Relaxed surfaces of NiP2 (Pnnm)

Miller indices refer to the conventional cell with roughly a = 4.4 Å, b = 5.5 Å, c = 3.4 Å. A slab's termination, or an adsorbate's site, needn't be the most stable one. Unless it was free, the lattice is the bulk crystal's, which may come from another functional.

A (101) slab (8 Ni and 16 P atoms), relaxed in r2SCAN:
24
Lattice="5.4492 0 0 0 5.5699 0 0 0 23.2007" pbc="T T F"
P 4.755 0.666 7.176
P 3.419 3.451 7.176
Ni 5.406 2.662 7.746
Ni 2.768 5.447 7.746
P 2.049 1.969 7.973
P 0.676 4.754 7.973
P 4.756 2.302 9.769
P 3.418 5.087 9.769
Ni 2.709 1.588 10.261
Ni 0.015 4.373 10.261
P 0.662 0.886 10.764
P 2.062 3.671 10.764
P 3.387 1.51 12.437
P 4.787 4.294 12.437
Ni 5.434 0.807 12.939
Ni 2.74 3.592 12.939
P 2.031 0.093 13.431
P 0.693 2.878 13.431
P 4.773 0.426 15.228
P 3.401 3.211 15.228
Ni 0.043 2.518 15.455
Ni 2.681 5.303 15.455
P 2.03 1.729 16.025
P 0.695 4.514 16.025

A (101) slab with CO2H added as an adsorbate (1 C, 1 H, 16 Ni, 2 O and 32 P atoms), relaxed in r2SCAN with the first 24 atoms held:
52
Lattice="5.4492 5.5699 0 -5.4492 5.5699 0 0 0 23.2007" pbc="T T F"
P -2.03 3.451 5.926
P -0.695 6.236 5.926
P 4.755 6.236 5.926
P -2.03 9.021 5.926
Ni -0.043 2.662 6.496
Ni -2.681 5.447 6.496
Ni 2.768 5.447 6.496
Ni -0.043 8.232 6.496
P 0.676 4.754 6.723
P -3.401 7.539 6.723
P 2.049 7.539 6.723
P 0.676 10.324 6.723
P -0.693 2.302 8.519
P -2.031 5.087 8.519
P 3.418 5.087 8.519
P -0.693 7.872 8.519
Ni 0.015 4.373 9.011
Ni -2.74 7.158 9.011
Ni 2.709 7.158 9.011
Ni 0.015 9.943 9.011
P 0.662 0.886 9.514
P -3.387 3.671 9.514
P 2.062 3.671 9.514
P 0.662 6.456 9.514
P -0.654 4.31 11.196
P -2.059 7.107 11.177
P 3.382 7.099 11.198
P -0.658 9.876 11.183
Ni -0.011 0.817 11.7
Ni -2.708 3.623 11.699
Ni 2.742 3.615 11.688
Ni -0.013 6.396 11.685
P 0.7 8.457 12.146
P 0.697 2.9 12.203
P -3.406 5.703 12.172
P 2.033 5.678 12.192
P -2.044 3.362 14.016
P -0.676 6.142 13.987
P 4.745 6.19 13.953
P -2.05 8.932 13.992
Ni -2.76 5.457 14.234
Ni 0.041 8.23 14.211
Ni 0.048 2.686 14.262
Ni 2.676 5.466 14.255
P 0.7 4.677 14.815
P -3.416 7.454 14.807
P 2.017 7.466 14.849
P 0.689 10.253 14.76
C 0.397 10.426 16.634
H 1.388 8.808 16.866
O 5.205 5.768 17.069
O 0.961 9.501 17.407

A (101) slab with CO2H added as an adsorbate (1 C, 1 H, 16 Ni, 2 O and 32 P atoms), relaxed in r2SCAN with the first 24 atoms held:
52
Lattice="5.4492 5.5699 0 -5.4492 5.5699 0 0 0 23.2007" pbc="T T F"
P -2.03 3.451 5.926
P -0.695 6.236 5.926
P 4.755 6.236 5.926
P -2.03 9.021 5.926
Ni -0.043 2.662 6.496
Ni -2.681 5.447 6.496
Ni 2.768 5.447 6.496
Ni -0.043 8.232 6.496
P 0.676 4.754 6.723
P -3.401 7.539 6.723
P 2.049 7.539 6.723
P 0.676 10.324 6.723
P -0.693 2.302 8.519
P -2.031 5.087 8.519
P 3.418 5.087 8.519
P -0.693 7.872 8.519
Ni 0.015 4.373 9.011
Ni -2.74 7.158 9.011
Ni 2.709 7.158 9.011
Ni 0.015 9.943 9.011
P 0.662 0.886 9.514
P -3.387 3.671 9.514
P 2.062 3.671 9.514
P 0.662 6.456 9.514
P -0.66 4.346 11.191
P -2.061 7.115 11.187
P 3.375 7.113 11.198
P -0.667 9.915 11.168
Ni -0.019 0.86 11.68
Ni -2.721 3.635 11.706
Ni 2.74 3.633 11.682
Ni -0.008 6.43 11.717
P 0.689 2.933 12.193
P -3.423 5.724 12.195
P 2.048 5.685 12.235
P 0.672 8.516 12.172
P -0.648 0.735 13.917
P 3.36 3.507 13.926
P -2.033 3.577 13.964
P -0.723 6.316 14.01
Ni 0.025 2.839 14.264
Ni -2.806 5.639 14.274
Ni -0.002 8.421 14.259
Ni 2.673 5.629 14.356
P 1.977 7.678 14.72
P 2.001 2.065 14.853
P 0.611 4.839 14.875
P 0.664 10.412 14.859
O 3.169 5.646 16.389
O 2.306 7.727 16.439
C 2.862 6.674 16.98
H 3.033 6.789 18.054

A (101) slab with CO2H added as an adsorbate (1 C, 1 H, 16 Ni, 2 O and 32 P atoms), relaxed in r2SCAN with the first 24 atoms held:
52
Lattice="5.4492 5.5699 0 -5.4492 5.5699 0 0 0 23.2007" pbc="T T F"
P -2.03 3.451 5.926
P -0.695 6.236 5.926
P 4.755 6.236 5.926
P -2.03 9.021 5.926
Ni -0.043 2.662 6.496
Ni -2.681 5.447 6.496
Ni 2.768 5.447 6.496
Ni -0.043 8.232 6.496
P 0.676 4.754 6.723
P -3.401 7.539 6.723
P 2.049 7.539 6.723
P 0.676 10.324 6.723
P -0.693 2.302 8.519
P -2.031 5.087 8.519
P 3.418 5.087 8.519
P -0.693 7.872 8.519
Ni 0.015 4.373 9.011
Ni -2.74 7.158 9.011
Ni 2.709 7.158 9.011
Ni 0.015 9.943 9.011
P 0.662 0.886 9.514
P -3.387 3.671 9.514
P 2.062 3.671 9.514
P 0.662 6.456 9.514
P -0.652 4.321 11.186
P -2.062 7.122 11.196
P 3.39 7.104 11.188
P -0.657 9.891 11.183
Ni 0.001 0.83 11.726
Ni -2.702 3.626 11.679
Ni 2.743 3.637 11.688
Ni -0.017 6.408 11.683
P 0.704 2.921 12.206
P -3.381 5.701 12.229
P 2.032 5.699 12.193
P 0.699 8.475 12.153
P -2.078 3.44 13.926
P 3.367 3.458 13.996
P -0.687 6.243 13.965
P 4.702 6.294 13.985
Ni 0.012 8.334 14.23
Ni 0.018 2.791 14.255
Ni -2.78 5.547 14.341
Ni 2.644 5.567 14.272
P 0.657 10.344 14.722
P 0.669 4.778 14.822
P 1.985 7.571 14.847
P 1.997 2.043 14.878
O 0.575 10.477 16.449
O -2.636 5.179 16.588
C -3.729 5.027 17.098
H -3.873 4.977 18.182

A (101) slab (16 Ni and 32 P atoms), relaxed in r2SCAN with the first 24 atoms held:
48
Lattice="5.4492 5.5699 0 -5.4492 5.5699 0 0 0 23.2007" pbc="T T F"
P -2.03 3.451 5.926
P -0.695 6.236 5.926
P 4.755 6.236 5.926
P -2.03 9.021 5.926
Ni -0.043 2.662 6.496
Ni -2.681 5.447 6.496
Ni 2.768 5.447 6.496
Ni -0.043 8.232 6.496
P 0.676 4.754 6.723
P -3.401 7.539 6.723
P 2.049 7.539 6.723
P 0.676 10.324 6.723
P -0.693 2.302 8.519
P -2.031 5.087 8.519
P 3.418 5.087 8.519
P -0.693 7.872 8.519
Ni 0.015 4.373 9.011
Ni -2.74 7.158 9.011
Ni 2.709 7.158 9.011
Ni 0.015 9.943 9.011
P 0.662 0.886 9.514
P -3.387 3.671 9.514
P 2.062 3.671 9.514
P 0.662 6.456 9.514
P -0.664 4.301 11.187
P -2.061 7.086 11.187
P 3.388 7.086 11.188
P -0.664 9.871 11.187
Ni -0.015 0.813 11.69
Ni -2.711 3.598 11.69
Ni 2.739 3.597 11.69
Ni -0.014 6.383 11.69
P 0.692 2.885 12.182
P -3.417 5.67 12.183
P 2.033 5.669 12.182
P 0.692 8.454 12.182
P -2.052 3.214 13.976
P -0.675 5.999 13.975
P 4.775 5.999 13.976
P -2.052 8.785 13.977
Ni 0.042 2.522 14.203
Ni -2.768 5.306 14.204
Ni 2.682 5.307 14.205
Ni 0.042 8.091 14.204
P 0.694 4.518 14.774
P -3.42 7.303 14.775
P 2.029 7.303 14.776
P 0.694 10.087 14.775

A (101) slab (16 Ni and 32 P atoms), relaxed in HSE06+D4 with the first 24 atoms held:
48
Lattice="5.4492 5.5699 0 -5.4492 5.5699 0 0 0 23.2007" pbc="T T F"
P -2.03 3.451 5.926
P -0.695 6.236 5.926
P 4.755 6.236 5.926
P -2.03 9.021 5.926
Ni -0.043 2.662 6.496
Ni -2.681 5.447 6.496
Ni 2.768 5.447 6.496
Ni -0.043 8.232 6.496
P 0.676 4.754 6.723
P -3.401 7.539 6.723
P 2.049 7.539 6.723
P 0.676 10.324 6.723
P -0.693 2.302 8.519
P -2.031 5.087 8.519
P 3.418 5.087 8.519
P -0.693 7.872 8.519
Ni 0.015 4.373 9.011
Ni -2.74 7.158 9.011
Ni 2.709 7.158 9.011
Ni 0.015 9.943 9.011
P 0.662 0.886 9.514
P -3.387 3.671 9.514
P 2.062 3.671 9.514
P 0.662 6.456 9.514
P -0.673 4.277 11.138
P -2.052 7.062 11.138
P 3.398 7.062 11.138
P -0.673 9.847 11.138
Ni -0.023 0.767 11.638
Ni -2.702 3.552 11.638
Ni 2.747 3.552 11.638
Ni -0.023 6.337 11.638
P 0.698 2.877 12.12
P -3.422 5.662 12.12
P 2.027 5.662 12.12
P 0.698 8.447 12.12
P -2.047 2.854 13.813
P -0.678 5.639 13.813
P 4.772 5.639 13.813
P -2.047 8.424 13.813
Ni 0.015 2.12 14.021
Ni -2.739 4.905 14.021
Ni 2.71 4.905 14.021
Ni 0.015 7.69 14.021
P 0.712 4.129 14.496
P -3.436 6.914 14.496
P 2.013 6.914 14.496
P 0.712 9.699 14.496

A (101) slab with CO2H added as an adsorbate (1 C, 1 H, 16 Ni, 2 O and 32 P atoms), relaxed in HSE06+D4 with the first 24 atoms held:
52
Lattice="5.4492 5.5699 0 -5.4492 5.5699 0 0 0 23.2007" pbc="T T F"
P -2.03 3.451 5.926
P -0.695 6.236 5.926
P 4.755 6.236 5.926
P -2.03 9.021 5.926
Ni -0.043 2.662 6.496
Ni -2.681 5.447 6.496
Ni 2.768 5.447 6.496
Ni -0.043 8.232 6.496
P 0.676 4.754 6.723
P -3.401 7.539 6.723
P 2.049 7.539 6.723
P 0.676 10.324 6.723
P -0.693 2.302 8.519
P -2.031 5.087 8.519
P 3.418 5.087 8.519
P -0.693 7.872 8.519
Ni 0.015 4.373 9.011
Ni -2.74 7.158 9.011
Ni 2.709 7.158 9.011
Ni 0.015 9.943 9.011
P 0.662 0.886 9.514
P -3.387 3.671 9.514
P 2.062 3.671 9.514
P 0.662 6.456 9.514
P -2.062 7.091 11.132
P -0.671 9.872 11.123
P -0.658 4.305 11.153
P 3.391 7.089 11.155
Ni 2.749 3.588 11.646
Ni -0.017 0.788 11.658
Ni -2.7 3.599 11.654
Ni -0.021 6.378 11.651
P 0.706 8.442 12.003
P 0.698 2.896 12.137
P -3.411 5.701 12.125
P 2.034 5.669 12.118
P 4.759 5.905 13.835
P -2.05 8.648 13.837
P -2.046 3.075 13.857
P -0.672 5.86 13.883
Ni 0.035 7.928 13.987
Ni 0.032 2.378 14.122
Ni -2.739 5.138 14.102
Ni 2.703 5.158 14.103
P 0.717 4.372 14.602
P -3.419 7.149 14.594
P 2.015 7.166 14.626
P 0.703 9.936 14.564
C 0.328 10.027 16.419
H 1.358 8.438 16.65
O 5.084 5.325 16.848
O 0.882 9.099 17.182

A (101) slab with CO2H added as an adsorbate (1 C, 1 H, 16 Ni, 2 O and 32 P atoms), relaxed in HSE06+D4 with the first 24 atoms held:
52
Lattice="5.4492 5.5699 0 -5.4492 5.5699 0 0 0 23.2007" pbc="T T F"
P -2.03 3.451 5.926
P -0.695 6.236 5.926
P 4.755 6.236 5.926
P -2.03 9.021 5.926
Ni -0.043 2.662 6.496
Ni -2.681 5.447 6.496
Ni 2.768 5.447 6.496
Ni -0.043 8.232 6.496
P 0.676 4.754 6.723
P -3.401 7.539 6.723
P 2.049 7.539 6.723
P 0.676 10.324 6.723
P -0.693 2.302 8.519
P -2.031 5.087 8.519
P 3.418 5.087 8.519
P -0.693 7.872 8.519
Ni 0.015 4.373 9.011
Ni -2.74 7.158 9.011
Ni 2.709 7.158 9.011
Ni 0.015 9.943 9.011
P 0.662 0.886 9.514
P -3.387 3.671 9.514
P 2.062 3.671 9.514
P 0.662 6.456 9.514
P -2.059 7.12 11.148
P -0.672 9.925 11.125
P -0.66 4.356 11.152
P 3.377 7.117 11.154
Ni -0.022 0.864 11.635
Ni 2.746 3.63 11.637
Ni -2.715 3.638 11.66
Ni -0.009 6.435 11.681
P 0.696 2.94 12.125
P -3.428 5.728 12.126
P 0.676 8.531 12.099
P 2.05 5.679 12.16
P 3.356 3.432 13.826
P 4.794 6.224 13.812
P -2.041 3.495 13.863
P -0.727 6.236 13.905
Ni 0.009 2.744 14.165
Ni -2.801 5.546 14.18
Ni -0.018 8.326 14.16
Ni 2.675 5.55 14.254
P 1.971 7.597 14.588
P 0.617 4.74 14.711
P -3.458 7.541 14.702
P 0.66 10.319 14.703
O 3.146 5.574 16.264
O 2.294 7.645 16.292
C 2.843 6.603 16.84
H 3.019 6.729 17.913
